Relaxed structures: R-3m CdCl2(0001) on R-3m YOF(0001)

7 cells of CdCl2(0001) on 7 of YOF(0001), with [14-50] along [41-50]; the film is strained by −1.4% and −1.4% in the plane and +1.7% along its normal. The learned potential PET-MAD placed the film on the substrate, for up to three pairs of terminations. DFT then relaxed up to 6 Å on each side of the interface, with the rest of the substrate held and the rest of the film rigid, and the same atoms of each slab alone.

The interface (28 Cd, 56 Cl, 42 F, 42 O and 42 Y atoms), relaxed in r2SCAN+rVV10:
210
Lattice="-1.893 9.8364 0 -7.5721 -6.5576 0 0 0 56" pbc="T T F"
F -7.569 -2.182 7.581
F -3.784 -2.182 7.581
F -5.677 1.097 7.581
F -1.891 1.097 7.581
F -7.569 4.375 7.581
F -3.784 4.375 7.581
F -1.891 7.654 7.581
Y -7.572 -4.372 8.643
Y -5.679 -1.093 8.643
Y -1.893 -1.093 8.643
Y -7.572 2.186 8.643
Y -3.786 2.185 8.643
Y -5.679 5.464 8.643
Y -1.893 5.464 8.643
O -5.678 -3.279 9.214
O -7.571 0 9.214
O -3.784 0 9.214
O -9.464 3.279 9.214
O -5.678 3.279 9.214
O -1.892 3.279 9.214
O -3.784 6.558 9.214
O -7.572 -4.371 10.899
O -5.678 -1.092 10.899
O -1.893 -1.092 10.899
O -7.572 2.186 10.899
O -3.785 2.186 10.899
O -5.678 5.465 10.899
O -1.893 5.465 10.899
Y -5.68 -3.278 11.462
Y -7.573 0 11.462
Y -3.787 0 11.462
Y -0.001 0.001 11.462
Y -5.68 3.279 11.462
Y -1.894 3.279 11.462
Y -3.787 6.558 11.462
F -7.572 -2.186 12.521
F -3.786 -2.186 12.521
F -5.679 1.093 12.521
F -1.893 1.093 12.521
F -7.572 4.372 12.521
F -3.786 4.372 12.521
F -1.893 7.65 12.521
F -5.679 -3.279 13.878
F -7.572 0 13.878
F -3.786 0 13.878
F 0 0 13.878
F -5.679 3.279 13.878
F -1.893 3.279 13.878
F -3.786 6.558 13.878
Y -7.572 -2.186 14.924
Y -3.786 -2.186 14.924
Y -5.679 1.093 14.924
Y -1.893 1.093 14.924
Y -7.572 4.372 14.924
Y -3.786 4.372 14.924
Y -1.893 7.65 14.924
O -7.572 -4.372 15.48
O -5.679 -1.093 15.48
O -1.893 -1.093 15.48
O -7.572 2.186 15.48
O -3.786 2.186 15.48
O -5.679 5.465 15.48
O -1.893 5.465 15.48
O -7.572 -2.186 17.197
O -3.786 -2.186 17.197
O -5.679 1.093 17.197
O -1.893 1.093 17.197
O -7.572 4.372 17.197
O -3.786 4.372 17.197
O -1.893 7.65 17.197
Y -7.572 -4.372 17.752
Y -5.679 -1.093 17.752
Y -1.893 -1.093 17.752
Y -7.572 2.186 17.752
Y -3.786 2.186 17.752
Y -5.679 5.465 17.752
Y -1.893 5.465 17.752
F -5.679 -3.279 18.798
F -7.572 0 18.798
F -3.786 0 18.798
F 0 0 18.798
F -5.679 3.279 18.798
F -1.893 3.279 18.798
F -3.786 6.558 18.798
F -7.572 -4.374 20.168
F -5.68 -1.092 20.167
F -1.892 -1.091 20.168
F -7.574 2.186 20.169
F -3.787 2.187 20.169
F -5.678 5.464 20.168
F -1.894 5.464 20.169
Y -5.678 -3.278 21.209
Y -7.573 -0.002 21.211
Y -3.787 0.002 21.211
Y 0 0.001 21.212
Y -5.676 3.278 21.216
Y -1.894 3.281 21.216
Y -3.789 6.556 21.213
O -7.572 -2.189 21.776
O -3.786 -2.182 21.773
O -5.683 1.093 21.777
O -1.895 1.095 21.779
O -7.569 4.372 21.777
O -3.786 4.372 21.784
O -1.895 7.649 21.777
O -7.571 -6.554 23.462
O -5.672 -3.275 23.456
O -7.574 -0.011 23.459
O -3.794 0.004 23.459
O -5.675 3.275 23.469
O -1.891 3.282 23.47
O -3.794 6.559 23.465
Y -7.568 -2.187 24.025
Y -3.789 -2.183 24.02
Y -5.681 1.088 24.026
Y -1.895 1.096 24.024
Y -7.569 4.374 24.018
Y -3.787 4.372 24.04
Y -1.895 7.648 24.015
F -7.537 -4.363 25.069
F -5.683 -1.098 25.101
F -1.908 -1.067 25.056
F -7.579 2.156 25.051
F -3.775 2.185 25.1
F -5.682 5.458 25.093
F -1.914 5.473 25.088
Cl -5.073 -3.211 27.771
Cl -7.999 -0.875 27.791
Cl -4.532 0.511 27.769
Cl -1.028 1.886 27.835
Cl -3.971 4.282 27.759
Cl -7.517 2.908 27.874
Cl -3.397 8.002 27.864
Cd -7.222 -2.913 29.244
Cd -3.713 -1.51 29.246
Cd -3.187 2.237 29.222
Cd -6.132 4.611 29.249
Cd -6.672 0.84 29.266
Cd -2.604 5.97 29.258
Cd -0.198 -0.1 29.369
Cl -6.404 -4.903 30.749
Cl -5.865 -1.195 30.721
Cl -2.397 0.209 30.743
Cl -5.314 2.567 30.712
Cl -1.818 3.948 30.707
Cl -4.787 6.294 30.72
Cl -8.822 1.122 30.756
Cl -7.222 -2.908 33.692
Cl -3.707 -1.503 33.692
Cl -0.191 -0.097 33.692
Cl -6.681 0.839 33.692
Cl -3.166 2.245 33.692
Cl -6.141 4.587 33.692
Cl -2.625 5.992 33.692
Cd -6.411 -4.937 35.161
Cd -5.87 -1.189 35.161
Cd -2.355 0.216 35.161
Cd -8.845 1.153 35.161
Cd -5.33 2.558 35.161
Cd -1.814 3.963 35.161
Cd -4.789 6.305 35.161
Cl -5.059 -3.218 36.63
Cl -8.033 -0.876 36.63
Cl -4.518 0.529 36.63
Cl -1.002 1.934 36.63
Cl -7.493 2.871 36.63
Cl -3.977 4.276 36.63
Cl -3.436 8.024 36.63
Cl -6.411 -4.938 39.583
Cl -5.87 -1.19 39.583
Cl -2.355 0.215 39.583
Cl -8.845 1.152 39.583
Cl -5.329 2.557 39.583
Cl -1.814 3.962 39.583
Cl -4.788 6.304 39.583
Cd -5.059 -3.219 41.052
Cd -8.034 -0.877 41.052
Cd -4.518 0.528 41.052
Cd -1.003 1.933 41.052
Cd -7.493 2.87 41.052
Cd -3.978 4.275 41.052
Cd -3.437 8.023 41.052
Cl -7.222 -2.906 42.521
Cl -3.707 -1.5 42.521
Cl -0.191 -0.095 42.521
Cl -6.681 0.842 42.521
Cl -3.166 2.247 42.521
Cl -6.14 4.589 42.521
Cl -2.625 5.994 42.521
Cl -5.06 -3.219 45.482
Cl -8.035 -0.877 45.482
Cl -4.519 0.528 45.482
Cl -1.004 1.933 45.482
Cl -7.494 2.87 45.482
Cl -3.978 4.275 45.482
Cl -3.438 8.022 45.482
Cd -7.224 -2.907 46.946
Cd -3.708 -1.502 46.946
Cd -0.193 -0.096 46.946
Cd -6.683 0.84 46.946
Cd -3.167 2.246 46.946
Cd -6.142 4.588 46.946
Cd -2.627 5.993 46.946
Cl -6.413 -4.936 48.416
Cl -5.872 -1.189 48.416
Cl -2.357 0.216 48.416
Cl -8.847 1.153 48.416
Cl -5.331 2.558 48.416
Cl -1.816 3.963 48.416
Cl -4.791 6.305 48.416

The strained slab of R-3m CdCl2(0001) alone (28 Cd and 56 Cl atoms), relaxed in r2SCAN+rVV10:
84
Lattice="-1.893 9.8364 0 -7.5721 -6.5576 0 0 0 34.56" pbc="T T F"
Cl -5.066 -3.221 6.964
Cl -8.043 -0.878 6.964
Cl -4.526 0.527 6.962
Cl -1.011 1.931 6.963
Cl -7.501 2.87 6.963
Cl -3.985 4.273 6.963
Cl -3.444 8.024 6.963
Cd -7.229 -2.907 8.434
Cd -3.713 -1.502 8.433
Cd -0.197 -0.096 8.435
Cd -6.689 0.84 8.434
Cd -3.172 2.245 8.434
Cd -6.147 4.588 8.434
Cd -2.633 5.994 8.433
Cl -6.416 -4.936 9.899
Cl -5.877 -1.188 9.899
Cl -2.36 0.216 9.895
Cl -8.851 1.153 9.897
Cl -5.334 2.558 9.898
Cl -1.82 3.966 9.896
Cl -4.795 6.306 9.898
Cl -7.228 -2.904 12.874
Cl -3.712 -1.498 12.874
Cl -0.197 -0.093 12.874
Cl -6.687 0.844 12.874
Cl -3.171 2.249 12.874
Cl -6.146 4.591 12.874
Cl -2.631 5.996 12.874
Cd -6.417 -4.933 14.343
Cd -5.876 -1.185 14.343
Cd -2.36 0.22 14.343
Cd -8.851 1.157 14.343
Cd -5.335 2.562 14.343
Cd -1.819 3.967 14.343
Cd -4.794 6.309 14.343
Cl -5.064 -3.214 15.812
Cl -8.039 -0.872 15.812
Cl -4.523 0.533 15.812
Cl -1.008 1.939 15.812
Cl -7.498 2.875 15.812
Cl -3.982 4.281 15.812
Cl -3.442 8.028 15.812
Cl -6.417 -4.933 18.766
Cl -5.876 -1.186 18.766
Cl -2.36 0.219 18.766
Cl -8.85 1.156 18.766
Cl -5.335 2.561 18.766
Cl -1.819 3.966 18.766
Cl -4.794 6.308 18.766
Cd -5.065 -3.215 20.234
Cd -8.039 -0.873 20.234
Cd -4.524 0.532 20.234
Cd -1.008 1.937 20.234
Cd -7.498 2.874 20.234
Cd -3.983 4.279 20.234
Cd -3.442 8.027 20.234
Cl -7.228 -2.902 21.703
Cl -3.712 -1.496 21.703
Cl -0.196 -0.091 21.703
Cl -6.687 0.846 21.703
Cl -3.171 2.251 21.703
Cl -6.146 4.593 21.703
Cl -2.63 5.998 21.703
Cl -5.066 -3.215 24.664
Cl -8.04 -0.873 24.664
Cl -4.525 0.532 24.664
Cl -1.009 1.937 24.664
Cl -7.499 2.874 24.664
Cl -3.984 4.279 24.664
Cl -3.443 8.026 24.664
Cd -7.229 -2.903 26.128
Cd -3.714 -1.498 26.128
Cd -0.198 -0.092 26.128
Cd -6.689 0.844 26.128
Cd -3.173 2.25 26.128
Cd -6.148 4.592 26.128
Cd -2.632 5.997 26.128
Cl -6.418 -4.932 27.598
Cl -5.878 -1.185 27.598
Cl -2.362 0.22 27.598
Cl -8.852 1.157 27.598
Cl -5.337 2.562 27.598
Cl -1.821 3.967 27.598
Cl -4.796 6.309 27.598
